Relaxed structures from a DFT study of interstitial K at the intrinsic stacking fault on (111) in Si (Fd-3m)

They can include metastable forms, forms that only their symmetry keeps from distorting, and reference structures, such as a clean host or a free molecule. Many lattices were held, and may come from another functional. Learned potentials proposed many of the starting structures, and made any amorphous part.

A periodic cell with the fault and a point defect at one site (1 K and 192 Si atoms, charge +1), relaxed in r2SCAN:
193
Lattice="11.54 -6.6626 0 0 13.3252 0 0 0 25.1684" pbc="T T T"
Si 9.643 -3.349 0.005
Si 1.899 3.315 0.006
Si 0 11.952 1.874
K 0.025 1.291 2.242
Si 5.796 -3.294 2.329
Si 3.821 0.024 2.316
Si 7.61 0.07 2.318
Si 9.564 3.259 2.317
Si 5.742 3.365 2.328
Si 0 6.702 2.334
Si 3.935 6.734 2.318
Si 7.717 6.687 2.316
Si 1.973 9.916 2.316
Si 9.527 -3.115 2.368
Si 2.014 3.56 2.37
Si 7.714 -4.408 3.139
Si 5.744 -1.083 3.126
Si 9.545 -0.933 3.148
Si 7.617 2.233 3.13
Si 11.538 2.241 3.126
Si 3.822 2.255 3.139
Si 9.559 5.461 3.119
Si 5.796 5.578 3.127
Si 1.999 5.739 3.149
Si 3.923 8.896 3.13
Si 1.983 12.117 3.119
Si 11.537 -3.069 3.632
Si 7.684 -4.404 5.488
Si 1.905 -1.091 5.472
Si 5.762 -1.074 5.479
Si 9.6 -1.052 5.504
Si 11.538 2.242 5.483
Si 3.853 2.259 5.488
Si 7.684 2.257 5.483
Si 1.938 5.613 5.505
Si 5.776 5.588 5.479
Si 9.632 5.573 5.472
Si 3.854 8.92 5.483
Si 11.539 -4.358 5.578
Si 9.606 -5.519 6.251
Si 3.842 -2.183 6.265
Si 7.684 -2.183 6.27
Si 1.931 1.143 6.25
Si 5.77 1.142 6.274
Si 9.607 1.161 6.285
Si -0.001 4.536 6.337
Si 3.854 4.48 6.27
Si 7.696 4.48 6.264
Si 11.539 4.458 6.273
Si 1.931 7.824 6.286
Si 5.768 7.805 6.274
Si 9.618 -5.528 8.611
Si 3.843 -2.191 8.619
Si 7.689 -2.193 8.622
Si 1.918 1.135 8.61
Si 5.767 1.137 8.624
Si 9.611 1.147 8.636
Si 3.847 4.47 8.622
Si 7.693 4.472 8.619
Si 11.538 4.466 8.626
Si 1.925 7.81 8.636
Si 5.769 7.8 8.624
Si 11.538 -2.155 8.683
Si 11.538 -6.638 9.403
Si 5.766 -3.304 9.406
Si 9.613 -3.305 9.406
Si 3.843 0.028 9.407
Si 7.69 0.026 9.412
Si 11.538 0.059 9.443
Si 1.924 3.357 9.405
Si 5.77 3.358 9.406
Si 9.611 3.364 9.416
Si 3.846 6.689 9.412
Si 7.693 6.691 9.407
Si 1.925 10.027 9.416
Si 11.538 -6.649 11.775
Si 5.767 -3.318 11.777
Si 9.612 -3.322 11.776
Si 3.844 0.014 11.778
Si 7.691 0.012 11.781
Si 11.538 0.025 11.803
Si 1.925 3.341 11.776
Si 5.769 3.345 11.777
Si 9.614 3.348 11.785
Si 3.845 6.675 11.781
Si 7.692 6.677 11.778
Si 1.922 10.011 11.785
Si 9.615 -5.542 12.568
Si 3.847 -2.207 12.569
Si 7.691 -2.211 12.568
Si 11.538 -2.213 12.558
Si 1.921 1.12 12.568
Si 5.768 1.123 12.567
Si 9.609 1.127 12.576
Si 3.846 4.452 12.568
Si 7.689 4.455 12.569
Si 11.538 4.456 12.571
Si 1.927 7.79 12.577
Si 5.768 7.786 12.567
Si 3.849 -2.222 14.939
Si 7.693 -2.224 14.939
Si 1.923 1.106 14.939
Si 5.769 1.109 14.937
Si 9.613 1.109 14.944
Si -0.001 4.429 14.926
Si 3.845 4.439 14.939
Si 7.689 4.44 14.939
Si 11.539 4.441 14.941
Si 1.925 7.772 14.944
Si 5.768 7.772 14.938
Si 9.615 7.768 14.939
Si 9.616 -3.338 15.722
Si 3.848 -0.003 15.723
Si 7.691 -0.005 15.726
Si 1.922 3.325 15.722
Si 5.767 3.327 15.727
Si 9.613 3.331 15.724
Si -0.001 6.647 15.705
Si 3.847 6.658 15.726
Si 7.69 6.659 15.723
Si 1.925 9.994 15.724
Si 5.771 9.99 15.727
Si -0.001 13.323 15.727
Si 0 6.624 18.048
Si 9.616 -3.35 18.075
Si 3.851 -0.016 18.075
Si 7.693 -0.016 18.078
Si 1.923 3.313 18.075
Si 5.766 3.316 18.08
Si 9.615 3.316 18.074
Si 3.847 6.647 18.078
Si 7.688 6.647 18.075
Si 1.925 9.979 18.074
Si 5.773 9.978 18.08
Si 0 13.312 18.08
Si 0 8.838 18.808
Si 5.773 -1.128 18.863
Si 9.616 -1.132 18.853
Si 0 2.206 18.862
Si 3.843 2.201 18.862
Si 7.692 2.205 18.857
Si 1.924 5.531 18.853
Si 5.767 5.535 18.863
Si 9.612 5.54 18.854
Si 3.848 8.868 18.857
Si 7.697 8.864 18.861
Si 1.928 12.203 18.855
Si 0 8.798 21.143
Si 5.775 -1.136 21.219
Si 9.614 -1.142 21.208
Si 0 2.201 21.219
Si 3.842 2.191 21.218
Si 7.692 2.197 21.21
Si 1.926 5.52 21.208
Si 5.766 5.527 21.219
Si 9.613 5.526 21.207
Si 3.849 8.86 21.21
Si 7.699 8.854 21.218
Si 1.927 12.189 21.207
Si 0 11.009 21.867
Si 7.699 -2.253 22.003
Si 1.914 1.087 22.012
Si 5.769 1.087 21.995
Si 9.613 1.076 21.983
Si 0 4.421 22
Si 3.842 4.41 22.003
Si 7.691 4.417 21.995
Si 1.928 7.738 21.983
Si 5.772 7.75 21.995
Si 9.627 7.749 22.011
Si 3.85 11.08 21.995
Si 0 10.898 24.184
Si 5.771 1.084 24.347
Si 9.602 1.06 24.339
Si 7.687 4.413 24.348
Si 1.938 7.722 24.339
Si 5.77 7.747 24.346
Si 3.853 11.075 24.348
Si 7.699 -2.267 24.362
Si 1.91 1.057 24.379
Si 0 4.435 24.358
Si 3.842 4.396 24.362
Si 9.63 7.719 24.378
Si 0 13.076 24.928
Si 3.852 -0.028 25.135
Si 7.683 -0.037 25.137
Si 5.769 3.302 25.145
Si 9.597 3.272 25.117
Si 3.859 6.626 25.137
Si 7.689 6.635 25.135
Si 0.001 6.654 25.145
Si 1.943 9.934 25.117
Si 5.772 9.965 25.145

A periodic cell with the fault and a point defect at one site (1 K and 192 Si atoms, charge +1), relaxed in r2SCAN:
193
Lattice="11.54 -6.6626 0 0 13.3252 0 0 0 25.1684" pbc="T T T"
Si 5.773 -3.334 2.325
Si 9.622 -3.335 2.327
Si 0.004 -0.003 2.327
Si 3.846 0 2.319
Si 7.696 -0.003 2.325
Si 1.927 3.327 2.327
Si 5.776 3.329 2.325
Si 9.621 3.326 2.325
Si 0.005 6.653 2.319
Si 3.853 6.66 2.325
Si 7.703 6.662 2.319
Si 1.928 9.988 2.325
Si 7.697 -4.444 3.105
Si 5.767 -1.109 3.096
Si 9.62 -1.114 3.104
Si 0.005 2.217 3.113
Si 3.852 2.219 3.105
Si 7.698 2.217 3.108
Si 1.929 5.549 3.105
Si 9.622 5.547 3.105
Si 5.783 5.553 3.096
Si 0.005 8.871 3.096
Si 3.851 8.88 3.108
Si 1.927 12.21 3.105
Si 5.757 -1.104 5.445
Si 5.791 5.558 5.445
Si 0.004 8.861 5.445
Si 9.617 -1.11 5.458
Si 0.004 2.218 5.469
Si 3.856 2.219 5.458
Si 7.697 2.218 5.462
Si 9.619 5.544 5.458
Si 1.931 5.553 5.458
Si 3.851 8.88 5.462
Si 7.692 8.881 5.458
Si 1.929 12.207 5.458
Si 7.679 -2.213 6.209
Si 1.932 1.105 6.239
Si 5.775 1.11 6.247
Si 9.618 1.106 6.246
Si 0.004 4.444 6.238
Si 3.87 4.449 6.21
Si 7.7 4.437 6.247
Si 1.93 7.769 6.247
Si 5.774 7.773 6.246
Si 9.616 7.767 6.238
Si 0.004 11.079 6.21
Si 3.849 11.099 6.246
Si 7.595 -2.165 8.551
Si 1.96 1.088 8.587
Si 5.769 1.12 8.601
Si 9.612 1.097 8.601
Si 7.71 4.436 8.601
Si 0.003 4.476 8.587
Si 3.952 4.497 8.551
Si 1.936 7.76 8.601
Si 5.778 7.782 8.601
Si 9.588 7.751 8.587
Si 0.004 10.984 8.551
Si 3.837 11.099 8.601
Si 9.474 -3.25 9.341
Si 2.073 3.413 9.341
Si 0.004 13.153 9.341
Si 3.867 -0.012 9.403
Si 7.682 0.019 9.402
Si 5.8 3.331 9.402
Si 9.61 3.304 9.402
Si 0.004 6.678 9.403
Si 3.866 6.681 9.402
Si 7.681 6.65 9.403
Si 1.938 9.966 9.402
Si 5.747 9.993 9.402
K 0.004 2.217 10.59
Si 9.472 -3.248 11.831
Si 3.867 -0.012 11.776
Si 7.681 0.02 11.774
Si 5.801 3.331 11.774
Si 9.609 3.304 11.774
Si 2.075 3.414 11.831
Si 0.004 6.679 11.775
Si 3.867 6.682 11.774
Si 7.681 6.65 11.775
Si 1.939 9.966 11.774
Si 5.747 9.994 11.774
Si 0.004 13.15 11.831
Si 7.594 -2.164 12.628
Si 1.959 1.089 12.591
Si 5.77 1.121 12.58
Si 9.61 1.097 12.58
Si 7.711 4.435 12.58
Si 0.003 4.476 12.591
Si 3.953 4.498 12.627
Si 1.937 7.759 12.58
Si 5.778 7.784 12.58
Si 9.588 7.751 12.591
Si 0.004 10.982 12.628
Si 3.836 11.098 12.58
Si 7.678 -2.213 14.986
Si 1.934 1.104 14.957
Si 5.773 1.112 14.953
Si 9.618 1.104 14.953
Si 0.004 4.446 14.957
Si 3.87 4.45 14.986
Si 7.702 4.438 14.952
Si 1.93 7.767 14.952
Si 5.775 7.774 14.952
Si 9.615 7.766 14.957
Si 0.004 11.079 14.986
Si 3.846 11.1 14.953
Si 9.617 -3.332 15.733
Si 3.855 -0.005 15.743
Si 1.932 3.331 15.733
Si 0.004 6.664 15.743
Si 7.693 6.657 15.742
Si 0.004 13.318 15.733
Si 7.694 0.008 15.753
Si 5.786 3.327 15.753
Si 9.613 3.319 15.753
Si 3.855 6.671 15.753
Si 1.935 9.982 15.753
Si 5.763 9.989 15.753
Si 9.619 -3.334 18.087
Si 3.852 -0.004 18.094
Si 7.696 0.001 18.103
Si 1.929 3.329 18.087
Si 5.779 3.327 18.103
Si 9.618 3.325 18.102
Si 0.004 6.661 18.094
Si 3.852 6.664 18.102
Si 7.696 6.659 18.094
Si 1.931 9.987 18.103
Si 5.77 9.99 18.102
Si 0.004 13.32 18.088
Si 7.698 -4.445 18.872
Si 1.928 -1.114 18.872
Si 5.774 -1.114 18.878
Si 9.621 -1.113 18.872
Si 0.004 2.218 18.865
Si 3.851 2.218 18.872
Si 7.698 2.218 18.888
Si 1.928 5.549 18.872
Si 5.775 5.549 18.878
Si 9.621 5.549 18.872
Si 0.004 8.88 18.878
Si 3.851 8.88 18.888
Si 7.699 -4.445 21.226
Si 1.927 -1.113 21.226
Si 5.774 -1.114 21.23
Si 9.621 -1.115 21.226
Si 0.005 2.217 21.219
Si 3.85 2.218 21.226
Si 7.698 2.217 21.237
Si 1.928 5.548 21.226
Si 5.775 5.549 21.23
Si 9.622 5.549 21.226
Si 0.004 8.88 21.23
Si 3.851 8.88 21.237
Si 9.623 -5.554 22.004
Si 3.85 -2.223 22.01
Si 7.698 -2.224 22.008
Si 1.926 1.108 22.004
Si 5.773 1.107 22.01
Si 9.622 1.105 22.01
Si 0.005 4.436 22.004
Si 3.851 4.438 22.008
Si 7.699 4.44 22.01
Si 1.927 7.768 22.01
Si 5.776 7.77 22.01
Si 0.005 11.102 22.008
Si 9.624 -5.554 24.357
Si 3.85 -2.223 24.362
Si 7.698 -2.225 24.361
Si 1.925 1.108 24.357
Si 5.773 1.107 24.361
Si 9.622 1.105 24.362
Si 0.005 4.435 24.357
Si 3.851 4.438 24.362
Si 7.699 4.439 24.362
Si 1.928 7.768 24.361
Si 5.776 7.77 24.361
Si 0.005 11.101 24.362
Si 5.774 -3.334 25.141
Si 9.622 -3.335 25.142
Si 0.005 -0.002 25.142
Si 3.848 -0.001 25.137
Si 7.697 -0.003 25.141
Si 1.927 3.327 25.142
Si 5.775 3.328 25.141
Si 9.622 3.327 25.141
Si 0.005 6.655 25.137
Si 3.852 6.659 25.141
Si 7.702 6.661 25.137
Si 1.928 9.99 25.141

A periodic cell with the fault and a point defect at one site (1 K and 192 Si atoms, charge +1), relaxed in r2SCAN:
193
Lattice="11.54 -6.6626 0 0 13.3252 0 0 0 25.1684" pbc="T T T"
K 3.846 2.22 0.77
Si 9.599 -3.322 2.34
Si 0.004 0.002 2.337
Si 7.689 0.003 2.337
Si 11.523 0.01 2.34
Si 9.633 3.341 2.34
Si 3.846 6.657 2.337
Si 7.71 6.673 2.34
Si 1.923 9.974 2.34
Si 5.77 9.974 2.34
Si 3.846 -0.095 2.404
Si 1.841 3.379 2.404
Si 5.852 3.379 2.404
Si 7.693 -4.442 3.131
Si 9.609 -1.106 3.131
Si 9.624 5.557 3.131
Si 0 8.884 3.131
Si 3.846 8.875 3.131
Si 11.499 -4.446 3.151
Si 5.794 -1.144 3.151
Si 7.734 2.216 3.151
Si 1.907 5.59 3.151
Si 5.786 5.59 3.151
Si 1.899 12.181 3.151
Si 3.847 2.221 3.356
Si 7.693 -4.442 5.489
Si 11.528 -4.442 5.503
Si 5.776 -1.121 5.503
Si 9.615 -1.109 5.487
Si 7.705 2.22 5.503
Si 1.917 5.563 5.503
Si 5.775 5.563 5.503
Si 9.618 5.553 5.487
Si 0 8.883 5.488
Si 3.846 8.881 5.487
Si 1.917 12.204 5.503
Si 3.847 2.221 5.654
Si 7.7 -2.225 6.281
Si 11.536 -2.218 6.275
Si 1.895 1.094 6.305
Si 5.799 1.094 6.305
Si 9.624 1.107 6.281
Si 7.698 4.444 6.275
Si 11.533 4.438 6.281
Si 3.847 4.475 6.305
Si 1.923 7.781 6.281
Si 5.77 7.781 6.281
Si 9.61 7.769 6.281
Si 3.847 11.099 6.275
Si 7.697 -2.223 8.631
Si 11.538 -2.22 8.626
Si 1.91 1.103 8.649
Si 5.782 1.103 8.649
Si 9.62 1.108 8.631
Si 7.695 4.443 8.627
Si 11.536 4.439 8.631
Si 3.846 4.456 8.649
Si 1.923 7.778 8.631
Si 5.77 7.778 8.631
Si 9.612 7.771 8.631
Si 3.846 11.102 8.626
Si 5.771 -3.329 9.414
Si 9.618 -3.334 9.414
Si 3.847 -0.003 9.412
Si 7.704 -0.006 9.424
Si 1.92 3.333 9.413
Si 5.773 3.333 9.413
Si 9.615 3.329 9.414
Si 0.003 6.662 9.414
Si 3.846 6.675 9.424
Si 7.69 6.662 9.414
Si 11.529 6.657 9.424
Si 1.922 9.997 9.414
Si 5.77 -3.33 11.782
Si 9.618 -3.332 11.782
Si 3.847 -0.001 11.781
Si 7.697 -0.002 11.788
Si 1.922 3.332 11.781
Si 5.771 3.332 11.781
Si 9.615 3.331 11.782
Si 0.001 6.662 11.782
Si 3.847 6.667 11.788
Si 7.692 6.662 11.782
Si 11.536 6.661 11.788
Si 1.923 9.995 11.782
Si 9.614 -5.552 12.569
Si 3.846 -2.221 12.57
Si 7.694 -2.223 12.569
Si 1.923 1.11 12.566
Si 5.77 1.11 12.566
Si 9.619 1.111 12.569
Si 0 4.442 12.57
Si 3.846 4.442 12.566
Si 7.693 4.442 12.57
Si 1.922 7.775 12.569
Si 5.771 7.775 12.569
Si -0.001 11.102 12.569
Si 9.617 -5.551 14.936
Si 3.847 -2.221 14.938
Si 7.692 -2.221 14.936
Si 1.925 1.112 14.934
Si 5.768 1.111 14.934
Si 9.616 1.111 14.936
Si 0 4.442 14.938
Si 3.847 4.44 14.934
Si 7.693 4.442 14.938
Si 1.922 7.772 14.936
Si 5.771 7.772 14.936
Si 0.001 11.104 14.936
Si 9.615 -3.33 15.718
Si 0.003 0.002 15.713
Si 3.847 0.001 15.72
Si 7.691 0.001 15.714
Si 11.539 0.001 15.718
Si 1.924 3.331 15.72
Si 5.769 3.331 15.72
Si 9.618 3.332 15.718
Si 3.847 6.66 15.714
Si 7.695 6.664 15.718
Si 1.923 9.992 15.718
Si 5.77 9.992 15.718
Si 9.612 -3.329 18.066
Si 0.005 0.003 18.061
Si 3.846 0 18.071
Si 7.688 0.003 18.061
Si 11.535 0.002 18.066
Si 1.923 3.331 18.071
Si 5.77 3.331 18.071
Si 9.621 3.334 18.066
Si 3.846 6.656 18.061
Si 7.698 6.665 18.066
Si 1.923 9.989 18.066
Si 5.77 9.989 18.066
Si 11.535 -4.439 18.842
Si 5.769 -1.116 18.841
Si 9.608 -1.105 18.838
Si 7.698 2.224 18.841
Si 1.918 5.555 18.841
Si 5.775 5.554 18.841
Si 9.625 5.557 18.838
Si 3.846 8.873 18.838
Si 1.924 12.209 18.842
Si 7.693 -4.442 18.851
Si 3.846 2.221 18.856
Si 0 8.883 18.851
Si 7.693 -4.442 21.204
Si 11.527 -4.438 21.192
Si 5.773 -1.124 21.191
Si 9.599 -1.101 21.185
Si 3.846 2.221 21.211
Si 7.706 2.225 21.192
Si 1.913 5.561 21.191
Si 5.779 5.561 21.192
Si 9.633 5.562 21.185
Si 0 8.883 21.204
Si 3.846 8.863 21.185
Si 1.92 12.201 21.192
Si 9.614 -5.55 21.99
Si 7.693 -2.224 21.99
Si 11.519 -2.209 21.952
Si 1.908 1.101 21.953
Si 5.785 1.101 21.953
Si 9.619 1.112 21.99
Si 3.846 4.46 21.953
Si 7.713 4.453 21.952
Si 1.92 7.774 21.99
Si 5.773 7.774 21.99
Si 0 11.101 21.99
Si 3.846 11.081 21.952
Si 9.616 -5.537 24.346
Si 7.679 -2.23 24.346
Si 11.405 -2.143 24.294
Si 1.845 1.065 24.289
Si 5.847 1.065 24.289
Si 9.617 1.126 24.346
Si 3.846 4.531 24.289
Si 7.827 4.519 24.295
Si 1.909 7.766 24.346
Si 5.783 7.765 24.346
Si 3.846 10.949 24.295
Si 0.013 11.096 24.346
Si 3.846 -0.214 25.068
Si 7.728 -0.02 25.146
Si 1.738 3.439 25.068
Si 5.955 3.438 25.069
Si 11.505 6.643 25.146
Si 3.846 6.703 25.146
Si 9.582 -3.333 25.151
Si 11.524 0.031 25.151
Si 9.651 3.329 25.151
Si 7.709 6.693 25.151
Si 1.904 9.965 25.151
Si 5.789 9.965 25.151

A periodic cell with the fault and a point defect at one site (1 K and 192 Si atoms, charge +1), relaxed in r2SCAN:
193
Lattice="11.54 -6.6626 0 0 13.3252 0 0 0 25.1684" pbc="T T T"
K 1.929 1.114 1.54
Si 9.588 -3.308 2.333
Si 7.733 0.006 2.327
Si 11.526 0.033 2.327
Si 9.606 3.304 2.328
Si 5.81 3.355 2.333
Si 3.871 6.695 2.327
Si 7.664 6.668 2.328
Si 1.929 9.958 2.333
Si 5.791 9.967 2.327
Si 4.038 -0.104 2.409
Si 1.929 3.549 2.41
Si 11.36 6.559 2.409
Si 9.636 -1.098 3.132
Si 7.7 2.209 3.132
Si 11.532 2.232 3.132
Si 5.762 5.564 3.132
Si 3.866 8.895 3.132
Si 7.698 8.872 3.132
Si 11.468 -4.394 3.189
Si 5.91 -1.184 3.184
Si 3.929 2.269 3.19
Si 9.488 5.478 3.184
Si 1.929 5.711 3.184
Si 1.929 12.129 3.189
Si 7.696 -4.44 5.488
Si 11.53 -4.43 5.525
Si 5.795 -1.119 5.527
Si 9.622 -1.104 5.489
Si 3.867 2.233 5.526
Si 7.701 2.222 5.489
Si 9.602 5.544 5.527
Si 1.928 5.579 5.527
Si 5.775 5.559 5.489
Si 0.002 8.885 5.488
Si 3.855 8.885 5.488
Si 1.928 12.2 5.525
Si 3.862 -2.227 6.286
Si 7.716 -2.227 6.292
Si 1.928 1.114 6.267
Si 5.788 1.11 6.286
Si 9.622 1.114 6.274
Si 7.682 4.435 6.292
Si 11.535 4.436 6.286
Si 0.002 4.458 6.286
Si 3.855 4.458 6.286
Si 1.929 7.796 6.292
Si 5.775 7.776 6.274
Si 9.609 7.773 6.286
Si 9.616 -5.553 8.635
Si 3.856 -2.221 8.635
Si 7.706 -2.223 8.639
Si 1.928 1.113 8.621
Si 5.779 1.11 8.635
Si 9.621 1.113 8.626
Si 7.689 4.439 8.639
Si 0.005 4.45 8.635
Si 3.851 4.45 8.635
Si 1.928 7.786 8.639
Si 5.774 7.776 8.626
Si -0.001 11.105 8.635
Si 5.779 -3.331 9.415
Si 9.627 -3.332 9.419
Si 0.004 0.003 9.409
Si 3.852 0.003 9.409
Si 7.703 0 9.415
Si 1.928 3.334 9.409
Si 5.769 3.331 9.419
Si 9.617 3.331 9.415
Si 0.004 6.671 9.415
Si 3.851 6.671 9.415
Si 7.693 6.663 9.415
Si 1.928 10.003 9.419
Si 5.775 -3.33 11.782
Si 9.622 -3.33 11.785
Si 0.005 0.003 11.779
Si 3.85 0.003 11.778
Si 7.699 0.002 11.782
Si 1.928 3.333 11.778
Si 5.773 3.333 11.785
Si 9.62 3.332 11.782
Si 0.003 6.666 11.782
Si 3.852 6.666 11.782
Si 7.696 6.665 11.782
Si 1.927 9.998 11.785
Si 9.621 -5.552 12.567
Si 3.852 -2.217 12.567
Si 7.697 -2.219 12.566
Si 1.927 1.113 12.567
Si 5.774 1.111 12.567
Si 9.62 1.113 12.571
Si 0.005 4.444 12.567
Si 3.849 4.445 12.567
Si 7.698 4.444 12.566
Si 1.927 7.775 12.566
Si 5.774 7.775 12.571
Si 0.002 11.108 12.567
Si 9.62 -5.55 14.934
Si 3.85 -2.219 14.934
Si 7.694 -2.216 14.932
Si 1.927 1.113 14.937
Si 5.774 1.113 14.934
Si 9.621 1.113 14.938
Si 0.004 4.444 14.934
Si 3.851 4.444 14.934
Si 7.701 4.446 14.932
Si 1.927 7.771 14.932
Si 5.774 7.776 14.938
Si 0.004 11.107 14.934
Si 5.773 -3.328 15.718
Si 9.616 -3.326 15.71
Si 0.003 0.002 15.718
Si 3.851 0.002 15.718
Si 7.696 0.003 15.718
Si 1.927 3.335 15.718
Si 5.778 3.336 15.71
Si 9.622 3.334 15.718
Si 0.004 6.664 15.718
Si 3.851 6.664 15.718
Si 7.698 6.666 15.718
Si 1.927 9.991 15.71
Si 5.771 -3.328 18.068
Si 9.61 -3.323 18.057
Si 0.001 0.001 18.068
Si 3.853 0.001 18.068
Si 7.695 0.005 18.068
Si 1.927 3.337 18.068
Si 5.784 3.34 18.057
Si 9.623 3.334 18.068
Si 0.003 6.663 18.068
Si 3.851 6.662 18.068
Si 7.699 6.667 18.068
Si 1.927 9.984 18.057
Si 7.694 -4.437 18.846
Si 11.531 -4.432 18.827
Si 9.617 -1.105 18.846
Si 3.863 2.231 18.827
Si 7.701 2.226 18.846
Si 5.778 5.557 18.846
Si 0.004 8.882 18.846
Si 3.851 8.882 18.846
Si 1.927 12.203 18.827
Si 5.775 -1.109 18.85
Si 1.927 5.557 18.85
Si 9.619 5.554 18.85
Si 7.69 -4.435 21.197
Si 11.515 -4.422 21.172
Si 5.778 -1.11 21.203
Si 9.614 -1.103 21.197
Si 3.88 2.241 21.172
Si 7.705 2.228 21.198
Si 1.928 5.56 21.204
Si 5.781 5.559 21.197
Si 9.617 5.553 21.204
Si 0.004 8.878 21.197
Si 3.851 8.878 21.197
Si 1.928 12.184 21.172
Si 1.928 1.113 21.823
Si 9.609 -5.549 21.975
Si 7.7 -2.219 21.992
Si 11.538 -2.208 21.975
Si 5.787 1.114 21.975
Si 9.621 1.113 21.99
Si 7.696 4.444 21.992
Si 3.858 4.455 21.975
Si 1.928 7.778 21.992
Si 5.774 7.776 21.99
Si -0.001 11.097 21.975
Si 3.857 11.097 21.975
Si 1.928 1.114 24.121
Si 7.706 -2.222 24.348
Si 11.52 -2.184 24.327
Si 5.816 1.119 24.327
Si 9.622 1.114 24.347
Si 7.691 4.441 24.348
Si 11.528 4.407 24.327
Si 3.876 4.478 24.327
Si 1.928 7.785 24.348
Si 5.775 7.777 24.347
Si 9.58 7.781 24.327
Si 3.868 11.07 24.327
Si 5.792 -3.338 25.139
Si 9.626 -3.33 25.141
Si 3.934 -0.044 25.073
Si 7.716 -0.006 25.139
Si 5.771 3.332 25.142
Si 9.605 3.325 25.139
Si 1.928 3.43 25.073
Si 11.463 6.619 25.073
Si 0.005 6.686 25.139
Si 3.852 6.686 25.139
Si 7.681 6.657 25.139
Si 1.928 10.002 25.141
